Relaxed crystal structures

CdInCrS4 (Imma), relaxed in r2SCAN:
{"group": "Imma", "cell": {"a": 7.407, "b": 7.518, "c": 10.714}, "sites": [["Cd", "4e", 0, 0.25, 0.6264], ["In", "4a", 0, 0, 0], ["Cr", "4c", 0.25, 0.25, 0.25], ["S", "8h", 0, 0.034, 0.2452], ["S", "8i", 0.2379, 0.25, 0.0228]]}

NaCuCr2S4 (Ima2), relaxed in r2SCAN:
{"group": "Ima2", "cell": {"a": 7.236, "b": 10.256, "c": 7.305}, "sites": [["Na", "4a", 0, 0, 0.48], ["Cu", "4b", 0.25, 0.6895, 0.0956], ["Cr", "4a", 0, 0, -0.0071], ["Cr", "4b", 0.25, 0.2476, 0.24], ["S", "8c", 0.0231, 0.235, 0], ["S", "4b", 0.25, 0.0128, 0.2123], ["S", "4b", 0.25, 0.0023, 0.7681]]}

LiAgCr2S4 (Cm), relaxed in r2SCAN:
{"group": "Cm", "cell": {"a": 12.466, "b": 7.41, "c": 7.192, "beta": 124.5}, "sites": [["Li", "4b", 0, 0.21, 0], ["Ag", "2a", 0.2039, 0, 0.3995], ["Ag", "2a", 0.326, 0, 0.8729], ["Cr", "2a", 0.721, 0, 0.9843], ["Cr", "2a", 0.7242, 0, 0.4864], ["Cr", "4b", 0.4717, 0.2501, 0.4886], ["S", "2a", 0.4833, 0, 0.7297], ["S", "2a", 0.4865, 0, 0.2829], ["S", "2a", 0.9599, 0, 0.2469], ["S", "2a", 0.9604, 0, 0.7036], ["S", "4b", 0.2066, 0.2838, 0.7222], ["S", "4b", 0.2352, 0.2834, 0.249]]}

InCr3Se2S4 (Imm2), relaxed in r2SCAN:
{"group": "Imm2", "cell": {"a": 7.272, "b": 21.833, "c": 10.295}, "sites": [["In", "2a", 0, 0, 0], ["In", "2b", 0, 0.5, 0.7536], ["In", "4d", 0, 0.1683, 0.7448], ["Cr", "4d", 0, 0.0856, 0.3737], ["Cr", "4d", 0, 0.2486, 0.3685], ["Cr", "4d", 0, 0.4168, 0.3704], ["Cr", "4c", 0.2545, 0, 0.6234], ["Cr", "8e", 0.2526, 0.3332, 0.6253], ["S", "4d", 0, 0.0927, 0.1388], ["S", "4c", 0.2776, 0, 0.8581], ["Se", "4d", 0, 0.2455, 0.1267], ["Se", "4d", 0, 0.4204, 0.1288], ["Se", "8e", 0.2613, 0.333, 0.8668], ["S", "4d", 0, 0.4092, 0.6087], ["S", "4c", 0.2791, 0.5, 0.8883], ["S", "4d", 0, 0.0744, 0.6095], ["S", "4d", 0, 0.2609, 0.6078], ["S", "8e", 0.2769, 0.1651, 0.8858]]}

In2Cr6Se5S7 (Imm2), relaxed in r2SCAN:
{"group": "Imm2", "cell": {"a": 7.397, "b": 22.201, "c": 10.5}, "sites": [["In", "2a", 0, 0, 0], ["In", "2b", 0, 0.5, 0.7504], ["In", "4d", 0, 0.1724, 0.7378], ["Cr", "4d", 0, 0.09, 0.3658], ["Cr", "4d", 0, 0.2423, 0.3629], ["Cr", "4d", 0, 0.4184, 0.3652], ["Cr", "4c", 0.2689, 0, 0.6309], ["Cr", "8e", 0.2619, 0.3304, 0.6304], ["S", "4d", 0, 0.0934, 0.1349], ["S", "4c", 0.2777, 0, 0.8618], ["S", "4d", 0, 0.2407, 0.1374], ["S", "4d", 0, 0.4265, 0.1408], ["S", "8e", 0.2773, 0.3338, 0.8557], ["Se", "4d", 0, 0.4068, 0.608], ["Se", "4c", 0.2786, 0.5, 0.8892], ["Se", "4d", 0, 0.0752, 0.6081], ["S", "4d", 0, 0.2616, 0.6038], ["Se", "8e", 0.2761, 0.1681, 0.8842]]}

Cr3VS6 (Imm2), relaxed in r2SCAN:
{"group": "Imm2", "cell": {"a": 7.073, "b": 21.234, "c": 10.015}, "sites": [["V", "2a", 0, 0, 0], ["V", "2b", 0, 0.5, 0.7532], ["V", "4d", 0, 0.1681, 0.7477], ["Cr", "4d", 0, 0.0867, 0.3746], ["Cr", "4d", 0, 0.2452, 0.3659], ["Cr", "4d", 0, 0.4159, 0.3712], ["Cr", "4c", 0.2602, 0, 0.6275], ["Cr", "8e", 0.2558, 0.3322, 0.6288], ["S", "4d", 0, 0.0883, 0.1332], ["S", "4c", 0.2677, 0, 0.8682], ["S", "4d", 0, 0.2428, 0.1314], ["S", "4d", 0, 0.423, 0.1368], ["S", "8e", 0.2685, 0.334, 0.8634], ["S", "4d", 0, 0.4113, 0.617], ["S", "4c", 0.2671, 0.5, 0.8859], ["S", "4d", 0, 0.0779, 0.6167], ["S", "4d", 0, 0.2562, 0.6131], ["S", "8e", 0.2669, 0.1669, 0.8819]]}

Cr3VSe2S4 (Imm2), relaxed in r2SCAN:
{"group": "Imm2", "cell": {"a": 7.144, "b": 21.442, "c": 10.111}, "sites": [["V", "2a", 0, 0, 0], ["V", "2b", 0, 0.5, 0.7547], ["V", "4d", 0, 0.1686, 0.7466], ["Cr", "4d", 0, 0.0844, 0.375], ["Cr", "4d", 0, 0.2495, 0.37], ["Cr", "4d", 0, 0.4172, 0.3734], ["Cr", "4c", 0.2515, 0, 0.6261], ["Cr", "8e", 0.2518, 0.3342, 0.6244], ["S", "4d", 0, 0.0882, 0.134], ["S", "4c", 0.2667, 0, 0.8662], ["Se", "4d", 0, 0.2462, 0.1249], ["Se", "4d", 0, 0.4194, 0.1294], ["Se", "8e", 0.258, 0.3332, 0.869], ["S", "4d", 0, 0.413, 0.6164], ["S", "4c", 0.2679, 0.5, 0.8856], ["S", "4d", 0, 0.0784, 0.6162], ["S", "4d", 0, 0.2579, 0.613], ["S", "8e", 0.2664, 0.1645, 0.8808]]}
